Relaxed point defects in La2GaN3 (C2/c)

Each is one defect in a periodic cell, named by the atoms that it adds and removes. Nearby atoms may have rearranged, and its site needn't be the most stable one. Unless it was free, the lattice is the bulk crystal's, which may come from another functional.

Cu in place of one La atom (CuGa12La23N36, charge +4), loosely relaxed in HSE06:
72
Lattice="-8.5642 -5.4658 -0.3353 -8.5642 5.4658 -0.3353 -0.2587 0 -11.9903" pbc="T T T"
N -9.946 -1.05 -12.046
N -7.264 4.36 -11.899
N -4.417 -1.088 -11.83
La -13.264 -1.115 -11.666
La -10.121 4.242 -11.493
La -7.383 -1.049 -11.405
Cu -7.225 2.451 -11.395
N -10.7 1.93 -10.828
N -7.757 -3.535 -10.702
La -13.139 2.134 -10.655
La -10.114 -3.173 -10.638
Ga -16.053 -0.029 -10.604
Ga -10.327 0.016 -10.443
Ga -4.48 -0.334 -10.141
N -6.316 2.379 -9.708
N -11.664 -1.118 -9.531
N -14.502 0.136 -9.499
N -5.877 -1.175 -9.195
N -8.851 -0.03 -9.179
N -3.105 0.374 -9.19
N -8.827 4.528 -9.218
N -6.764 2.104 -8.69
Ga -12.897 -0.016 -8.458
Ga -7.281 -0.315 -8.299
La -10.083 2.291 -8.294
La -7.314 -3.303 -8.113
N -12.512 1.897 -8.042
Ga -1.563 0.075 -7.938
N -9.878 -3.473 -7.832
La -3.911 2.302 -7.788
La -10.048 -1.067 -7.191
La -7.166 4.418 -7.108
La -4.4 -1.224 -6.96
N -13.19 -1.101 -6.837
N -7.385 -1.067 -6.583
N -1.864 -1.085 -6.396
N -7.131 -4.431 -5.962
N -9.872 1.127 -5.993
N -4.285 1.087 -5.829
La -12.96 1.112 -5.592
La -10.141 -4.302 -5.413
La -7.355 1.099 -5.241
N -10.508 -1.921 -4.786
N -7.641 3.508 -4.779
La -12.99 -2.266 -4.657
Ga -15.878 -0.034 -4.654
N -4.785 -1.965 -4.59
La -10.147 3.21 -4.629
La -7.246 -2.316 -4.425
Ga -10.17 -0.005 -4.383
Ga -4.468 -0.032 -4.216
N -14.3 -0.121 -3.587
N -8.539 -0.008 -3.366
N -11.464 1.062 -3.382
N -8.593 -4.403 -3.333
N -5.744 1.083 -3.236
N -2.946 -0.028 -3.044
Ga -12.765 -0.06 -2.445
La -9.941 -2.252 -2.164
Ga -6.994 -0.044 -2.244
La -7.123 3.216 -2.208
La -4.241 -2.322 -1.976
N -12.466 -1.982 -1.974
Ga -1.316 -0.028 -1.993
N -9.555 3.532 -1.93
N -6.717 -1.954 -1.827
La -9.891 1.161 -1.262
La -4.141 1.088 -1.211
La -7.083 -4.309 -1.136
N -13.069 0.978 -0.804
N -10.134 -4.354 -0.745
N -7.21 1.088 -0.66

Cu in place of one La atom (CuGa12La23N36, charge +3, atomic moments summing to 0.7 μB), loosely relaxed in HSE06:
72
Lattice="-8.5642 -5.4658 -0.3353 -8.5642 5.4658 -0.3353 -0.2587 0 -11.9903" pbc="T T T"
N -9.984 -1.039 -12.071
N -7.291 4.162 -11.904
N -4.346 -1.125 -11.837
La -13.116 -1.244 -11.556
N -7.364 2.989 -11.581
La -10.353 4.238 -11.462
La -7.483 -1.186 -11.278
N -7.759 -3.507 -10.784
N -10.74 1.888 -10.847
La -13.187 2.205 -10.685
La -10.261 -3.213 -10.573
N -4.882 1.882 -10.649
Ga -10.334 -0.006 -10.457
Ga -16.074 0.125 -10.519
Ga -4.626 -0.035 -10.224
Cu -6.704 2.279 -9.907
N -14.455 0.072 -9.601
N -11.668 -1.151 -9.519
N -8.818 4.532 -9.35
N -5.926 -1.14 -9.254
N -8.842 -0.269 -9.295
N -3.112 0.097 -9.071
Ga -12.887 -0.009 -8.482
Ga -7.232 -0.007 -8.322
La -9.947 2.254 -8.34
La -7.313 -3.146 -8.092
N -12.516 1.896 -8.061
Ga -1.542 0.055 -7.978
La -4.337 2.218 -7.959
N -9.781 -3.509 -7.898
N -6.92 1.903 -7.927
La -10.127 -1.147 -7.297
La -7.208 4.317 -7.244
La -4.351 -1.212 -7.096
N -13.103 -1.113 -6.856
N -10.316 4.358 -6.756
N -7.414 -1.113 -6.656
N -7.02 -4.393 -5.961
N -9.854 1.093 -6.049
N -4.317 1.11 -5.759
La -12.991 1.147 -5.687
La -10.207 -4.34 -5.467
La -7.314 1.134 -5.519
N -10.426 -1.917 -4.773
N -7.673 3.496 -4.815
La -12.923 -2.249 -4.708
Ga -15.895 -0.05 -4.714
La -10.168 3.162 -4.686
La -7.321 -2.38 -4.646
N -4.859 -1.959 -4.611
Ga -10.185 0.013 -4.433
Ga -4.493 -0.053 -4.209
N -14.467 -0.312 -3.462
N -11.594 1.038 -3.502
N -8.629 -4.43 -3.383
N -8.695 0.275 -3.178
N -2.925 -0.104 -3.112
N -5.802 1.02 -3.054
Ga -7.065 -0.254 -2.496
Ga -12.853 -0.086 -2.461
La -7.214 3.082 -2.417
La -9.917 -2.236 -2.196
La -4.306 -2.267 -2.007
N -12.38 -1.96 -2.007
Ga -1.337 -0.072 -2.03
N -9.562 3.489 -1.934
N -6.852 -1.992 -1.829
La -7.137 -4.317 -1.258
La -10.228 1.172 -1.323
La -4.064 1.141 -1.077
N -13.09 1.056 -0.892
N -10.11 -4.405 -0.754

Cu in place of one La atom (CuGa12La23N36, charge +2), loosely relaxed in HSE06:
72
Lattice="-8.5642 -5.4658 -0.3353 -8.5642 5.4658 -0.3353 -0.2587 0 -11.9903" pbc="T T T"
N -9.968 -1.042 -12.071
N -7.305 4.251 -11.961
N -4.339 -1.132 -11.839
La -13.167 -1.255 -11.554
N -7.385 3.024 -11.638
La -10.313 4.225 -11.455
La -7.484 -1.191 -11.278
N -10.737 1.884 -10.853
N -7.779 -3.486 -10.761
La -13.173 2.21 -10.682
La -10.278 -3.215 -10.57
Ga -16.07 0.078 -10.588
N -4.854 1.872 -10.636
Ga -10.343 -0.014 -10.46
Ga -4.616 -0.044 -10.226
Cu -6.763 2.311 -9.972
N -14.472 0.101 -9.589
N -11.684 -1.149 -9.53
N -5.928 -1.138 -9.252
N -8.859 -0.252 -9.278
N -8.817 4.542 -9.318
N -3.114 0.073 -9.054
Ga -12.893 -0.003 -8.484
La -9.91 2.254 -8.356
Ga -7.232 -0.005 -8.316
La -7.325 -3.168 -8.122
N -12.505 1.896 -8.06
Ga -1.543 0.063 -7.965
La -4.368 2.209 -7.981
N -9.797 -3.499 -7.891
N -6.919 1.904 -7.933
La -10.136 -1.148 -7.297
La -7.21 4.318 -7.263
La -4.349 -1.221 -7.095
N -13.095 -1.115 -6.861
N -7.411 -1.118 -6.653
N -10.317 4.371 -6.738
N -7.024 -4.395 -5.963
N -9.847 1.097 -6.043
N -4.333 1.106 -5.758
La -12.989 1.144 -5.683
La -10.212 -4.338 -5.462
La -7.305 1.147 -5.506
N -10.437 -1.922 -4.776
N -7.654 3.484 -4.826
La -7.318 -2.387 -4.653
La -12.945 -2.252 -4.709
Ga -15.891 -0.069 -4.72
La -10.132 3.167 -4.678
N -4.86 -1.965 -4.605
Ga -10.18 0.006 -4.437
Ga -4.495 -0.056 -4.205
N -14.43 -0.292 -3.5
N -11.578 1.041 -3.499
N -8.625 -4.449 -3.379
N -8.701 0.214 -3.173
N -2.925 -0.097 -3.111
N -5.797 1.022 -3.046
Ga -7.055 -0.254 -2.487
Ga -12.841 -0.083 -2.461
La -7.179 3.131 -2.301
La -9.916 -2.24 -2.197
La -4.306 -2.27 -2.004
N -12.385 -1.96 -2.003
Ga -1.34 -0.075 -2.024
N -9.58 3.483 -1.935
N -6.839 -1.989 -1.814
La -10.213 1.168 -1.329
La -7.131 -4.34 -1.226
La -4.072 1.136 -1.065
N -13.088 1.058 -0.891
N -10.106 -4.411 -0.747

Cu in place of one La atom (CuGa12La23N36, charge +1, atomic moments summing to 0.7 μB), loosely relaxed in HSE06:
72
Lattice="-8.5642 -5.4658 -0.3353 -8.5642 5.4658 -0.3353 -0.2587 0 -11.9903" pbc="T T T"
N -9.928 -1.037 -12.079
N -7.353 4.396 -11.983
N -4.368 -1.149 -11.849
N -7.368 3.074 -11.676
La -13.314 -1.294 -11.571
La -10.15 4.175 -11.464
La -7.482 -1.19 -11.282
N -10.725 1.876 -10.849
N -7.807 -3.463 -10.749
La -13.134 2.221 -10.697
La -10.327 -3.216 -10.59
Ga -16.08 0.091 -10.604
N -4.765 1.845 -10.621
Ga -10.354 -0.026 -10.468
Ga -4.58 -0.063 -10.23
Cu -6.81 2.326 -9.953
N -11.71 -1.151 -9.559
N -14.493 0.156 -9.573
N -8.876 -0.251 -9.259
N -8.797 4.549 -9.287
N -5.925 -1.133 -9.244
N -3.106 0.006 -9.025
Ga -12.899 -0.004 -8.498
Ga -7.234 -0.003 -8.315
La -9.905 2.241 -8.341
La -7.333 -3.164 -8.139
N -12.485 1.888 -8.053
Ga -1.54 0.056 -7.954
La -4.379 2.195 -7.998
N -9.819 -3.499 -7.892
N -6.923 1.905 -7.923
La -10.156 -1.155 -7.307
La -7.208 4.321 -7.268
La -4.348 -1.229 -7.1
N -13.089 -1.12 -6.872
N -10.302 4.373 -6.715
N -7.409 -1.116 -6.649
N -7.025 -4.391 -5.968
N -9.851 1.089 -6.046
N -4.347 1.098 -5.758
La -12.986 1.141 -5.679
La -10.218 -4.344 -5.457
La -7.302 1.152 -5.493
N -10.444 -1.929 -4.778
N -7.644 3.485 -4.831
La -7.314 -2.384 -4.655
La -12.958 -2.258 -4.708
Ga -15.889 -0.071 -4.724
La -10.119 3.159 -4.663
N -4.862 -1.969 -4.604
Ga -10.182 -0.002 -4.443
Ga -4.5 -0.06 -4.2
N -14.416 -0.284 -3.52
N -11.573 1.033 -3.507
N -8.626 -4.46 -3.383
N -8.703 0.203 -3.187
N -2.925 -0.097 -3.116
N -5.797 1.03 -3.04
Ga -7.058 -0.246 -2.489
Ga -12.838 -0.078 -2.462
La -9.917 -2.243 -2.193
La -7.165 3.161 -2.235
La -4.31 -2.274 -1.994
N -12.393 -1.956 -2.005
Ga -1.343 -0.081 -2.025
N -9.589 3.469 -1.959
N -6.839 -1.977 -1.818
La -10.217 1.158 -1.326
La -7.142 -4.348 -1.199
La -4.065 1.127 -1.04
N -13.042 1.075 -0.893
N -10.107 -4.407 -0.761

Cu in place of one La atom (CuGa12La23N36), loosely relaxed in HSE06:
72
Lattice="-8.5642 -5.4658 -0.3353 -8.5642 5.4658 -0.3353 -0.2587 0 -11.9903" pbc="T T T"
N -10.022 -1.049 -12.023
N -7.194 4.305 -11.87
N -4.274 -1.15 -11.793
La -13.193 -1.156 -11.594
La -10.237 4.262 -11.471
Cu -6.939 2.399 -11.429
La -7.48 -1.041 -11.268
N -5.259 1.796 -10.817
N -10.728 1.91 -10.791
N -7.779 -3.536 -10.722
La -13.162 2.244 -10.651
Ga -16.062 -0.041 -10.605
La -10.196 -3.187 -10.538
Ga -10.376 -0.006 -10.404
Ga -4.646 -0.026 -10.242
N -11.717 -1.164 -9.507
N -14.514 0.107 -9.503
N -8.891 4.513 -9.294
N -5.926 -1.051 -9.185
N -8.899 -0.178 -9.184
N -3.153 0.37 -9.116
Ga -12.921 0.001 -8.452
La -9.886 2.238 -8.318
Ga -7.25 0.069 -8.222
La -7.279 -3.169 -8.069
Ga -1.589 0.101 -7.974
N -12.527 1.911 -8.046
La -4.542 2.237 -7.953
N -9.718 -3.495 -7.856
N -6.992 1.945 -7.659
La -10.166 -1.16 -7.259
La -7.272 4.323 -7.208
La -4.355 -1.205 -7.051
N -13.093 -1.105 -6.825
N -10.354 4.399 -6.744
N -7.394 -1.099 -6.58
N -9.918 1.101 -5.992
N -7.047 -4.349 -5.914
N -4.245 1.106 -5.823
La -12.987 1.139 -5.622
La -10.148 -4.3 -5.462
La -7.334 1.142 -5.38
N -10.488 -1.928 -4.759
La -12.952 -2.269 -4.697
Ga -15.875 0.003 -4.67
N -7.704 3.557 -4.739
N -4.766 -1.954 -4.62
La -10.164 3.204 -4.633
La -7.252 -2.273 -4.499
Ga -10.166 0.003 -4.39
Ga -4.459 -0.029 -4.234
N -14.327 -0.184 -3.553
N -11.487 1.074 -3.393
N -8.592 -4.378 -3.31
N -8.636 -0.02 -3.202
N -5.745 1.06 -3.212
N -2.889 -0.077 -3.116
Ga -12.78 -0.049 -2.439
La -9.922 -2.244 -2.164
Ga -6.996 -0.063 -2.226
La -7.136 3.221 -2.241
N -12.417 -1.96 -2.001
Ga -1.316 -0.022 -2
La -4.242 -2.286 -1.94
N -9.549 3.532 -1.913
N -6.703 -1.947 -1.774
La -9.958 1.171 -1.253
La -4.139 1.128 -1.151
La -7.08 -4.276 -1.111
N -13.075 1.049 -0.831
N -10.148 -4.371 -0.725
N -7.279 1.077 -0.606

Cu in place of one La atom (CuGa12La23N36, charge -1, atomic moments summing to 0.8 μB), loosely relaxed in HSE06:
72
Lattice="-8.5642 -5.4658 -0.3353 -8.5642 5.4658 -0.3353 -0.2587 0 -11.9903" pbc="T T T"
N -10.032 -1.071 -12.02
N -7.215 4.338 -11.899
N -4.286 -1.134 -11.795
La -13.228 -1.168 -11.584
La -10.214 4.25 -11.465
Cu -6.899 2.355 -11.383
La -7.488 -1.009 -11.29
N -10.72 1.907 -10.797
N -5.108 1.853 -10.754
N -7.795 -3.528 -10.718
La -13.15 2.259 -10.663
Ga -16.058 -0.038 -10.613
La -10.215 -3.199 -10.548
Ga -10.382 -0.01 -10.405
Ga -4.623 0.002 -10.235
N -11.718 -1.151 -9.494
N -14.517 0.123 -9.501
N -8.864 4.494 -9.285
N -5.925 -1.036 -9.197
N -8.901 -0.166 -9.185
N -3.135 0.281 -9.063
Ga -12.926 0.014 -8.45
La -9.891 2.237 -8.311
Ga -7.248 0.07 -8.225
La -7.29 -3.164 -8.079
Ga -1.565 0.083 -7.966
N -12.531 1.92 -8.043
La -4.536 2.229 -7.988
N -9.724 -3.496 -7.862
N -6.984 1.943 -7.659
La -10.179 -1.165 -7.273
La -7.262 4.325 -7.2
La -4.345 -1.193 -7.065
N -13.113 -1.1 -6.832
N -10.323 4.391 -6.725
N -7.392 -1.1 -6.584
N -9.922 1.094 -6.003
N -7.062 -4.353 -5.918
N -4.24 1.1 -5.822
La -12.988 1.143 -5.611
La -10.156 -4.3 -5.461
La -7.328 1.138 -5.379
N -10.524 -1.943 -4.788
La -12.981 -2.273 -4.699
Ga -15.879 -0.001 -4.664
N -7.69 3.549 -4.724
N -4.767 -1.956 -4.613
La -10.151 3.201 -4.626
La -7.247 -2.269 -4.489
Ga -10.175 -0.015 -4.407
Ga -4.461 -0.029 -4.228
N -14.316 -0.138 -3.567
N -11.476 1.072 -3.403
N -8.602 -4.38 -3.31
N -8.636 -0.104 -3.26
N -5.752 1.061 -3.216
N -2.893 -0.074 -3.11
Ga -12.777 -0.034 -2.435
La -9.944 -2.253 -2.178
Ga -7.026 -0.048 -2.231
La -7.138 3.229 -2.17
N -12.43 -1.951 -2.012
Ga -1.324 -0.025 -1.994
La -4.242 -2.278 -1.944
N -9.565 3.524 -1.915
N -6.706 -1.942 -1.778
La -9.924 1.149 -1.255
La -7.078 -4.271 -1.109
La -4.157 1.134 -1.116
N -13.072 1.08 -0.838
N -10.148 -4.378 -0.723
N -7.352 1.089 -0.663

Cu in place of one La atom (CuGa12La23N36, charge -2), relaxed in HSE06:
72
Lattice="-8.5642 -5.4658 -0.3353 -8.5642 5.4658 -0.3353 -0.2587 0 -11.9903" pbc="T T T"
N -15.801 -0.959 -12.312
N -10.049 -1.096 -12.006
N -4.272 -1.122 -11.806
La -13.334 -1.192 -11.576
La -10.175 4.242 -11.453
Cu -6.644 1.892 -11.381
La -7.533 -1.038 -11.32
N -10.727 1.911 -10.788
N -7.85 -3.475 -10.704
N -4.849 1.905 -10.654
La -13.141 2.273 -10.671
La -10.305 -3.199 -10.558
Ga -16.071 0.017 -10.635
Ga -10.4 -0.009 -10.402
Ga -4.59 -0.003 -10.232
N -11.734 -1.118 -9.476
N -14.524 0.18 -9.52
N -8.823 4.5 -9.282
N -5.933 -1.022 -9.215
N -8.916 -0.136 -9.172
N -3.108 0.118 -9.031
Ga -12.945 0.037 -8.449
La -9.888 2.242 -8.311
Ga -7.247 0.076 -8.234
La -7.328 -3.149 -8.1
Ga -1.536 0.067 -7.954
N -12.527 1.933 -8.033
La -4.52 2.224 -7.99
N -9.777 -3.488 -7.88
N -6.958 1.94 -7.655
La -10.2 -1.157 -7.28
La -7.254 4.328 -7.194
La -4.338 -1.19 -7.079
N -13.156 -1.095 -6.845
N -10.277 4.384 -6.705
N -7.387 -1.102 -6.592
N -9.921 1.097 -6.014
N -7.101 -4.353 -5.936
N -4.239 1.095 -5.814
La -12.981 1.154 -5.605
La -10.175 -4.296 -5.467
La -7.32 1.139 -5.374
N -10.568 -1.945 -4.804
La -13.03 -2.261 -4.68
Ga -15.88 -0.01 -4.666
N -7.665 3.538 -4.714
N -4.768 -1.956 -4.604
La -10.125 3.2 -4.617
La -7.241 -2.265 -4.487
Ga -10.178 -0.022 -4.424
Ga -4.462 -0.03 -4.223
N -14.289 -0.072 -3.607
N -11.462 1.075 -3.415
N -8.605 -4.382 -3.317
N -8.628 -0.194 -3.317
N -5.745 1.056 -3.204
N -2.88 -0.07 -3.115
Ga -12.78 -0.013 -2.431
La -9.956 -2.235 -2.2
Ga -7.058 -0.018 -2.226
N -12.449 -1.935 -2.019
Ga -1.311 -0.034 -1.992
La -7.144 3.232 -2.025
La -4.257 -2.274 -1.941
N -9.577 3.518 -1.908
N -6.713 -1.908 -1.764
La -9.952 1.142 -1.236
La -7.097 -4.246 -1.119
La -4.085 1.125 -1.101
N -13.044 1.122 -0.845
N -10.146 -4.377 -0.734
N -7.524 1.113 -0.709

Cu in place of one La atom (CuGa12La23N36, charge -4), relaxed in HSE06:
72
Lattice="-8.5642 -5.4658 -0.3353 -8.5642 5.4658 -0.3353 -0.2587 0 -11.9903" pbc="T T T"
N -15.814 -0.873 -12.318
N -10.036 -1.082 -12.067
N -4.306 -1.105 -11.845
La -13.429 -1.228 -11.543
La -7.47 -0.943 -11.389
La -10.195 4.266 -11.414
N -7.921 -3.446 -10.792
N -10.618 1.921 -10.806
Ga -16.073 0.095 -10.66
N -4.961 1.835 -10.721
La -13.107 2.262 -10.68
La -10.262 -3.147 -10.642
Ga -10.366 0.001 -10.426
Ga -4.636 -0.046 -10.183
N -11.754 -1.04 -9.536
N -14.544 0.393 -9.519
Cu -6.402 2.096 -9.483
N -5.945 -1.301 -9.315
N -8.79 4.589 -9.273
N -8.874 -0.342 -9.232
N -3.074 -0.042 -9.106
Ga -12.955 0.078 -8.467
Ga -7.199 0.004 -8.295
La -9.832 2.294 -8.281
La -7.378 -3.106 -8.168
Ga -1.555 0.067 -7.952
N -12.496 1.942 -8.008
N -9.967 -3.465 -7.916
La -4.139 2.207 -7.876
N -7.313 1.978 -7.782
La -10.242 -1.111 -7.304
La -7.15 4.367 -7.258
La -4.404 -1.214 -7.118
N -13.13 -1.027 -6.841
N -10.279 4.382 -6.706
N -7.272 -1.08 -6.622
N -9.933 1.12 -6.005
N -7.26 -4.318 -5.948
N -4.206 1.122 -5.798
La -12.909 1.175 -5.613
La -10.144 -4.28 -5.464
La -7.333 1.155 -5.458
N -10.604 -1.944 -4.822
La -13.09 -2.245 -4.685
Ga -15.885 -0.005 -4.67
N -7.607 3.54 -4.702
N -4.733 -1.944 -4.635
La -10.08 3.233 -4.617
La -7.203 -2.279 -4.507
Ga -10.167 -0.032 -4.442
Ga -4.441 -0.025 -4.235
N -14.261 0.076 -3.65
N -8.558 -0.293 -3.476
N -11.404 1.051 -3.388
N -8.622 -4.388 -3.293
N -5.733 1.066 -3.263
N -2.869 -0.109 -3.135
Ga -12.778 -0.003 -2.425
Ga -7.061 -0.025 -2.324
La -10.018 -2.25 -2.233
La -4.216 -2.272 -1.951
N -12.524 -1.94 -2.042
Ga -1.347 -0.024 -1.969
La -7.121 3.194 -1.904
N -9.568 3.535 -1.88
N -6.655 -1.898 -1.825
La -7.098 -4.209 -1.163
La -9.911 1.151 -1.231
La -4.222 1.128 -1.037
N -10.221 -4.335 -0.755
N -13.022 1.121 -0.849
N -7.479 1.088 -0.832

Cu in place of one La atom (CuGa12La23N36, charge -3, atomic moments summing to 0.5 μB), relaxed in HSE06:
72
Lattice="-8.5642 -5.4658 -0.3353 -8.5642 5.4658 -0.3353 -0.2587 0 -11.9903" pbc="T T T"
N -15.804 -0.876 -12.318
N -10.059 -1.077 -12.065
N -4.302 -1.105 -11.831
La -13.385 -1.2 -11.581
La -7.492 -0.92 -11.384
La -10.187 4.269 -11.421
N -7.877 -3.438 -10.753
N -10.676 1.921 -10.801
Ga -16.066 0.079 -10.655
N -4.913 1.872 -10.732
La -13.136 2.291 -10.674
La -10.256 -3.146 -10.63
Ga -10.405 -0.002 -10.425
Ga -4.595 -0.009 -10.214
Cu -6.412 2.094 -9.582
N -11.764 -1.078 -9.524
N -14.531 0.302 -9.522
N -5.949 -1.1 -9.264
N -8.776 4.555 -9.268
N -8.923 -0.311 -9.232
N -3.065 -0.033 -9.095
Ga -12.944 0.075 -8.467
Ga -7.285 -0.023 -8.266
La -9.859 2.291 -8.299
La -7.405 -3.141 -8.139
Ga -1.536 0.056 -7.954
N -12.509 1.953 -8.037
N -9.929 -3.48 -7.908
La -4.136 2.234 -7.862
N -7.163 1.909 -7.827
La -10.245 -1.118 -7.277
La -7.151 4.348 -7.221
La -4.375 -1.21 -7.112
N -13.143 -1.028 -6.841
N -10.275 4.365 -6.712
N -7.35 -1.113 -6.615
N -7.238 -4.351 -5.973
N -9.921 1.126 -6.015
N -4.196 1.095 -5.815
La -12.92 1.171 -5.609
La -10.162 -4.281 -5.463
La -7.322 1.136 -5.434
N -10.607 -1.938 -4.806
La -13.088 -2.245 -4.679
Ga -15.885 -0.015 -4.672
N -7.606 3.531 -4.732
N -4.746 -1.943 -4.635
La -10.079 3.225 -4.616
La -7.213 -2.291 -4.494
Ga -10.166 -0.025 -4.441
Ga -4.442 -0.03 -4.234
N -14.26 0.075 -3.659
N -8.551 -0.28 -3.482
N -11.407 1.063 -3.392
N -8.619 -4.391 -3.312
N -5.735 1.073 -3.267
N -2.881 -0.093 -3.116
Ga -12.78 0.007 -2.436
Ga -7.063 -0.022 -2.318
La -10.014 -2.243 -2.235
La -4.23 -2.269 -1.957
N -12.527 -1.932 -2.041
Ga -1.337 -0.024 -1.973
La -7.123 3.188 -1.89
N -9.566 3.536 -1.881
N -6.665 -1.894 -1.814
La -7.102 -4.208 -1.151
La -9.926 1.157 -1.229
La -4.206 1.127 -1.071
N -10.194 -4.336 -0.752
N -13.029 1.125 -0.842
N -7.489 1.086 -0.821
